Relaxed structures: Ca2RuRh3Si4

One point defect at a time was put into Ca2RuRh3Si4: Ca vacancy; Ru interstitial; Rh interstitial. The perfect cell has 30 atoms. Its lattice was held, and the atoms relaxed.

A neutral Ca vacancy in Ca2RuRh3Si4 (P-4m2), 30-atom cell, relaxed in r2SCAN:
29
Lattice="4.103 4.103 0 -4.103 8.206 0 0 0 9.9215" pbc="T T T"
Ru -0.007 0.019 0.009
Rh 2.038 2.06 0
Ru 0.007 4.084 0.009
Rh 2.065 6.146 0
Rh -2.051 6.154 0.017
Ru 0 8.206 0.011
Si -2.041 4.086 1.175
Si 2.051 4.103 1.195
Si -2.062 8.223 1.175
Ca 0.006 6.15 2.459
Ca -0.006 10.262 2.459
Si -2.032 4.084 3.734
Si 2.051 4.103 3.73
Si -2.071 8.225 3.734
Rh -2.051 6.154 4.947
Rh 0 8.206 4.945
Rh 2.044 2.056 4.956
Rh 0.005 4.098 4.957
Rh 4.098 4.108 4.957
Rh 2.059 6.15 4.956
Si 0 2.051 6.162
Si 0.004 6.152 6.156
Si -0.004 10.26 6.156
Ca 2.051 4.103 7.466
Ca -2.042 8.198 7.467
Ca 2.042 8.214 7.467
Si 0 2.051 8.744
Si 0.007 6.142 8.777
Si -0.007 10.27 8.777

A neutral Ca vacancy in Ca2RuRh3Si4 (P-4m2), 30-atom cell, relaxed in PBEsol:
29
Lattice="4.0799 4.0799 0 -4.0799 8.1597 0 0 0 9.8663" pbc="T T T"
Ru -0.007 0.018 0.006
Ru 0.007 4.062 0.006
Rh -2.04 6.12 0.015
Ru 0 8.16 0.01
Si -2.028 4.062 1.181
Si 2.04 4.08 1.198
Si -2.052 8.178 1.181
Ca 0.003 6.118 2.445
Ca -0.003 10.201 2.445
Si -2.019 4.06 3.705
Si 2.04 4.08 3.702
Si -2.061 8.18 3.705
Rh 2.034 2.045 4.932
Rh 0.005 4.075 4.933
Rh 4.074 4.084 4.933
Rh -2.04 6.12 4.919
Rh 2.046 6.115 4.932
Rh 0 8.16 4.918
Si 0 2.04 6.141
Si 0.003 6.118 6.137
Si -0.003 10.201 6.137
Ca 2.04 4.08 7.425
Ca -2.032 8.152 7.425
Ca 2.032 8.167 7.425
Si 0 2.04 8.68
Si 0.006 6.109 8.71
Si -0.006 10.211 8.71
Rh 2.028 2.048 9.863
Rh 2.052 6.112 9.863

A neutral Ru interstitial in Ca2RuRh3Si4 (P-4m2), 30-atom cell, relaxed in r2SCAN:
31
Lattice="4.103 4.103 0 -4.103 8.206 0 0 0 9.9215" pbc="T T T"
Rh 2.051 2.051 0.155
Si -2.051 4.103 1.119
Si 2.06 4.159 1.158
Si -2.06 8.15 1.158
Ca -0.012 2.061 2.389
Ca 0 6.154 2.39
Ca 0.012 10.248 2.389
Si -2.051 4.103 3.632
Si 2.057 4.133 3.621
Si -2.057 8.176 3.621
Ru 2.051 2.051 4.679
Rh 0 0 4.81
Rh -0.003 4.141 4.818
Rh 0.003 8.168 4.818
Rh -2.086 6.133 4.863
Rh 2.086 6.176 4.863
Si 0.116 2.083 5.955
Si 0 6.154 6.027
Si -0.116 10.226 5.955
Rh 2.051 2.051 7.406
Ca -2.051 4.103 7.37
Ca 2.11 4.527 7.353
Ca -2.11 7.782 7.353
Si 0 6.154 8.706
Si 0.088 2.083 8.807
Si -0.088 10.226 8.807
Rh -2.076 6.13 9.849
Rh 2.076 6.179 9.849
Ru 0 0 9.907
Ru 0.016 4.136 9.899
Ru -0.016 8.173 9.899

A neutral Ru interstitial in Ca2RuRh3Si4 (P-4m2), 30-atom cell, relaxed in PBEsol:
31
Lattice="4.0799 4.0799 0 -4.0799 8.1597 0 0 0 9.8663" pbc="T T T"
Rh 2.04 2.04 0.15
Si -2.04 4.08 1.124
Si 2.049 4.138 1.158
Si -2.049 8.102 1.158
Ca -0.011 2.049 2.376
Ca 0 6.12 2.376
Ca 0.011 10.191 2.376
Si -2.04 4.08 3.602
Si 2.045 4.112 3.598
Si -2.045 8.127 3.598
Ru 2.04 2.04 4.66
Rh 0 0 4.792
Rh -0.003 4.119 4.795
Rh -2.072 6.097 4.838
Rh 2.072 6.143 4.838
Rh 0.003 8.121 4.795
Si 0.103 2.074 5.942
Si -0.103 10.166 5.942
Si 0 6.12 6.015
Ca -2.04 4.08 7.33
Ca 2.095 4.504 7.312
Ca -2.095 7.736 7.312
Rh 2.04 2.04 7.365
Si 0 6.12 8.634
Si 0.078 2.073 8.735
Si -0.078 10.166 8.735
Ru 0 0 9.843
Ru 0.016 4.115 9.839
Rh -2.062 6.093 9.792
Rh 2.062 6.146 9.792
Ru -0.016 8.125 9.839

A neutral Rh interstitial in Ca2RuRh3Si4 (P-4m2), 30-atom cell, relaxed in r2SCAN:
31
Lattice="4.103 4.103 0 -4.103 8.206 0 0 0 9.9215" pbc="T T T"
Si -1.964 4.135 0.966
Si 1.965 4.071 0.966
Si -2.051 8.206 1.045
Ca -0.051 1.626 2.377
Rh 0 4.103 2.403
Ca 0.051 6.58 2.377
Ca 0 10.257 2.378
Si -2.051 8.206 3.714
Si -1.956 4.137 3.786
Si 1.956 4.069 3.786
Rh 4.071 4.078 4.892
Rh -2.042 6.186 4.942
Rh 0.032 8.231 4.892
Rh -2.061 10.226 4.942
Rh 2.051 6.154 4.955
Rh 0 4.103 5.094
Si 0 10.257 6.131
Si -0.007 2.001 6.157
Si 0.007 6.205 6.157
Ca -2.057 4.117 7.379
Ca 2.057 4.088 7.379
Ca -2.051 8.206 7.373
Si -0.006 1.998 8.61
Si 0.006 6.208 8.61
Si 0 10.257 8.639
Ru 0 4.103 9.636
Ru 4.073 4.077 9.832
Rh -2.042 6.187 9.78
Rh 2.051 6.154 9.774
Ru 0.03 8.232 9.832
Rh -2.061 10.225 9.78

A neutral Rh interstitial in Ca2RuRh3Si4 (P-4m2), 30-atom cell, relaxed in PBEsol:
31
Lattice="4.0799 4.0799 0 -4.0799 8.1597 0 0 0 9.8663" pbc="T T T"
Si 1.961 4.046 0.983
Si -1.961 4.114 0.983
Si -2.04 8.16 1.062
Ca -0.048 1.614 2.363
Rh 0 4.08 2.389
Ca 0.048 6.546 2.363
Ca 0 10.2 2.365
Si 1.956 4.045 3.747
Si -1.956 4.115 3.747
Si -2.04 8.16 3.673
Rh 4.051 4.054 4.864
Rh 2.04 6.12 4.918
Rh -2.031 6.152 4.91
Rh 0.029 8.186 4.864
Rh -2.049 10.167 4.91
Rh 0 4.08 5.06
Si -0.007 1.989 6.125
Si 0.007 6.17 6.125
Si 0 10.2 6.105
Ca -2.046 4.094 7.338
Ca 2.046 4.066 7.338
Ca -2.04 8.16 7.332
Si -0.006 1.984 8.558
Si 0.006 6.175 8.558
Si 0 10.2 8.578
Ru 0 4.08 9.587
Rh 2.04 6.12 9.727
Rh -2.03 6.153 9.73
Rh -2.05 10.166 9.73
Ru 4.051 4.052 9.781
Ru 0.028 8.188 9.781
